Relaxed structures: Fm-3m Ag(100) on P4/nmm CaHI(001)

10 cells of Ag(100) on 5 of CaHI(001), with [021] along [120]; the film is strained by −1.7% and −1.7% in the plane and +2.4% along its normal. The learned potential PET-MAD placed the film on the substrate, for up to three pairs of terminations. DFT then relaxed up to 6 Å on each side of the interface, with the rest of the substrate held and the rest of the film rigid, and the same atoms of each slab alone.

The interface (Ag60Ca30H30I30), relaxed in r2SCAN+rVV10:
150
Lattice="4.0116 8.0232 0 -8.0232 4.0116 0 0 0 50.4" pbc="T T F"
I -6.014 4.011 6.969
I -2.003 4.011 6.969
I -6.014 8.022 6.969
I -2.003 8.022 6.969
I 2.009 8.022 6.969
Ca -4.01 2.004 8.561
Ca 0.002 2.004 8.561
Ca -4.01 6.016 8.561
Ca 0.002 6.016 8.561
Ca -4.01 10.027 8.561
H -2.008 2.005 9.774
H -8.021 4.011 9.774
H -4.01 4.011 9.774
H 0.002 4.011 9.774
H -6.019 6.017 9.774
H -2.008 6.017 9.774
H 2.004 6.017 9.774
H -4.01 8.023 9.774
H 0.002 8.023 9.774
H -2.008 10.028 9.774
Ca -6.017 4.012 10.986
Ca -2.006 4.012 10.986
Ca 2.006 4.012 10.986
Ca -2.006 8.023 10.986
Ca 2.006 8.023 10.986
I -4.012 2.006 12.558
I 0 2.006 12.558
I -4.012 6.017 12.558
I 0 6.017 12.558
I -4.012 10.029 12.558
I -6.017 4.012 15.743
I -2.006 4.012 15.743
I 2.006 4.012 15.743
I -2.006 8.023 15.743
I 2.006 8.023 15.743
Ca -4.012 2.006 17.315
Ca 0 2.006 17.315
Ca -4.012 6.017 17.315
Ca 0 6.017 17.315
Ca -4.012 10.029 17.315
H 0 0 18.529
H -2.006 2.006 18.529
H -4.012 4.012 18.529
H 0 4.012 18.529
H -6.017 6.017 18.529
H -2.006 6.017 18.529
H 2.006 6.017 18.529
H -4.012 8.023 18.529
H 0 8.023 18.529
H -2.006 10.029 18.529
Ca -6.017 4.012 19.744
Ca -2.006 4.012 19.744
Ca 2.006 4.012 19.744
Ca -2.006 8.023 19.744
Ca 2.006 8.023 19.744
I -4.012 2.006 21.316
I 0 2.006 21.316
I -4.012 6.017 21.316
I 0 6.017 21.316
I -4.012 10.029 21.316
I -6.017 4.012 24.501
I -2.006 4.012 24.501
I 2.006 4.012 24.501
I -2.006 8.023 24.501
I 2.006 8.023 24.501
Ca 0 2.006 26.049
Ca -4.013 6.018 26.05
Ca -4.012 2.006 26.05
Ca 0 6.018 26.05
Ca -4.012 10.028 26.05
H -0.001 0 27.252
H -2.004 2.006 27.257
H -4.011 4.013 27.253
H 0.002 4.012 27.261
H -6.019 6.021 27.26
H -2.006 6.018 27.253
H 2.006 6.015 27.262
H -4.015 8.023 27.263
H 0.001 8.021 27.256
H -2.008 10.027 27.253
Ca -6.021 4.012 28.438
Ca -2.005 4.016 28.441
Ca -2.006 8.021 28.442
Ca 2.009 8.022 28.443
Ca 2.003 4.012 28.451
I -4.014 2.008 29.984
I -0.002 2 30.021
I -4.008 6.011 30.011
I -0.008 6.021 30.027
I -4.005 10.036 30.019
Ag -4.202 2.204 33.042
Ag -1.391 1.798 33.064
Ag 1.825 4.212 33.099
Ag -0.988 4.601 33.077
Ag -3.788 5.012 33.052
Ag -6.595 5.417 33.069
Ag 2.21 7.024 33.084
Ag -0.598 7.418 33.067
Ag -3.393 7.83 33.076
Ag -2.998 10.641 33.056
Ag -0.185 0.201 35.129
Ag 0.213 3.004 35.138
Ag -2.598 3.407 35.114
Ag -5.399 3.808 35.109
Ag 0.613 5.817 35.142
Ag -2.193 6.215 35.13
Ag -4.996 6.614 35.134
Ag 1.012 8.628 35.122
Ag -1.789 9.03 35.117
Ag -4.595 9.431 35.139
Ag -1.392 1.805 37.246
Ag -4.199 2.207 37.241
Ag -3.797 5.012 37.245
Ag -6.603 5.414 37.248
Ag -0.588 7.423 37.248
Ag -3.393 7.823 37.249
Ag -2.992 10.631 37.246
Ag 1.821 4.211 37.254
Ag -0.99 4.611 37.251
Ag 2.22 7.022 37.251
Ag -0.186 0.2 39.37
Ag 0.215 3.008 39.37
Ag -2.593 3.41 39.37
Ag -5.401 3.811 39.37
Ag 0.616 5.816 39.37
Ag -2.192 6.218 39.37
Ag -5 6.619 39.37
Ag 1.018 8.624 39.37
Ag -1.791 9.026 39.37
Ag -4.599 9.427 39.37
Ag -1.392 1.802 41.467
Ag -4.2 2.203 41.467
Ag 1.817 4.209 41.467
Ag -0.991 4.61 41.467
Ag -3.799 5.011 41.467
Ag -6.608 5.413 41.467
Ag 2.218 7.017 41.467
Ag -0.59 7.418 41.467
Ag -3.398 7.819 41.467
Ag -2.997 10.628 41.467
Ag -0.19 0.199 43.527
Ag 0.212 3.007 43.527
Ag -2.596 3.408 43.527
Ag -5.405 3.809 43.527
Ag 0.613 5.815 43.527
Ag -2.195 6.216 43.527
Ag -5.004 6.617 43.527
Ag 1.014 8.623 43.527
Ag -1.794 9.024 43.527
Ag -4.602 9.425 43.527

The strained slab of Fm-3m Ag(100) alone (Ag60), relaxed in r2SCAN+rVV10:
60
Lattice="4.0116 8.0232 0 -8.0232 4.0116 0 0 0 24" pbc="T T F"
Ag -1.388 1.805 6.752
Ag -4.197 2.206 6.752
Ag 1.821 4.212 6.752
Ag -0.987 4.613 6.752
Ag -3.795 5.014 6.752
Ag -6.603 5.415 6.752
Ag 2.222 7.02 6.752
Ag -0.586 7.421 6.752
Ag -3.394 7.822 6.752
Ag -2.993 10.63 6.752
Ag -0.185 0.2 8.812
Ag 0.217 3.008 8.812
Ag -2.591 3.409 8.812
Ag -5.4 3.81 8.812
Ag 0.618 5.816 8.812
Ag -2.19 6.217 8.812
Ag -4.998 6.618 8.812
Ag 1.019 8.624 8.812
Ag -1.789 9.025 8.812
Ag -4.597 9.427 8.812
Ag -1.387 1.805 10.925
Ag -4.196 2.206 10.925
Ag 1.822 4.212 10.925
Ag -0.986 4.613 10.925
Ag -3.794 5.014 10.925
Ag -6.603 5.415 10.925
Ag 2.223 7.02 10.925
Ag -0.585 7.421 10.925
Ag -3.393 7.822 10.925
Ag -2.992 10.63 10.925
Ag -0.184 0.2 13.045
Ag 0.218 3.008 13.045
Ag -2.591 3.41 13.045
Ag -5.399 3.811 13.045
Ag 0.619 5.816 13.045
Ag -2.189 6.218 13.045
Ag -4.997 6.619 13.045
Ag 1.02 8.625 13.045
Ag -1.788 9.026 13.045
Ag -4.596 9.427 13.045
Ag -1.39 1.802 15.142
Ag -4.198 2.203 15.142
Ag 1.819 4.209 15.142
Ag -0.989 4.61 15.142
Ag -3.797 5.011 15.142
Ag -6.605 5.413 15.142
Ag 2.22 7.017 15.142
Ag -0.588 7.418 15.142
Ag -3.396 7.82 15.142
Ag -2.995 10.628 15.142
Ag -0.187 0.199 17.202
Ag 0.214 3.007 17.202
Ag -2.594 3.408 17.202
Ag -5.402 3.809 17.202
Ag 0.615 5.815 17.202
Ag -2.193 6.216 17.202
Ag -5.001 6.617 17.202
Ag 1.016 8.623 17.202
Ag -1.792 9.024 17.202
Ag -4.6 9.426 17.202
